Crystal record: Lu2CH2 (I-4m2)

Lu2CH2 was built from Y2CH2 (I-4m2; itself a randomly generated crystal) by replacing Y by Lu.

The geometry is from r2SCAN (VASP, 520 eV cutoff) under symmetry constraints. Single-point runs followed with the hybrid PBE0 (VASP). Values from PBEsol (VASP) and the machine-learned potential PET-OMAD-S follow a separate relaxation.

Computing times, on virtual CPUs of a shared Intel Xeon server
Method | k-points | One run
r2SCAN (VASP) | 7×7×7 | not given
r2SCAN (GPAW) | 7×7×7 | 6.8 min on 4 CPUs
PBEsol (VASP) | 7×7×7 | not given
SCAN (GPAW) | 7×7×7 | 9.6 min on 2 CPUs
PBE0 (VASP) | 4×4×4 | not given
PET-OMAD-S | n/a | under 1 s on 1 CPU
One run is the wall time to compute the 5-atom cell from scratch, at fixed geometry with those k-points, plus any analysis of its bands, orbitals and charges, which differs between methods.

A machine-learned potential finds that this structure, once disturbed, distorts and gains at least 158 meV per atom. The formation energy's elemental references include diamond-cubic C.

The crystal is tetragonal, I-4m2 (No. 119), with a = 4.067 Å, c = 11.966 Å. Its sites are H 2a (0, 0, 0), 2c (0, 1/2, 1/4); C 2b (0, 0, 1/2); Lu 4f (0, 1/2, 0.0784). Lu has 2 C at 2.24 and 3 H at 2.05 to 2.24 Å.

At 0 K, r2SCAN finds no imaginary vibration at the zone centre, though PBEsol finds it unstable against strain.

Band gap (eV): r2SCAN gives 0.73, PBE0 gives 1.85, PBEsol gives 0.48
Formation energy (eV/atom): r2SCAN gives −0.312, PBEsol gives −0.165, PET-OMAD-S gives −0.117
Volume per atom (Å³): r2SCAN gives 19.79, PBEsol gives 19.29, PET-OMAD-S gives 19.02
Harmonic-mean electron mass (m_e): r2SCAN gives 1.490, PBEsol gives 1.619
Harmonic-mean hole mass (m_e): r2SCAN gives 0.52, PBEsol gives 0.47
Highest TO phonon at Γ (cm⁻¹): r2SCAN gives 1655, PBEsol gives 1649, PET-OMAD-S gives 1620

In r2SCAN the gap is indirect; the valence edge is mainly C p; the conduction edge is mainly Lu d.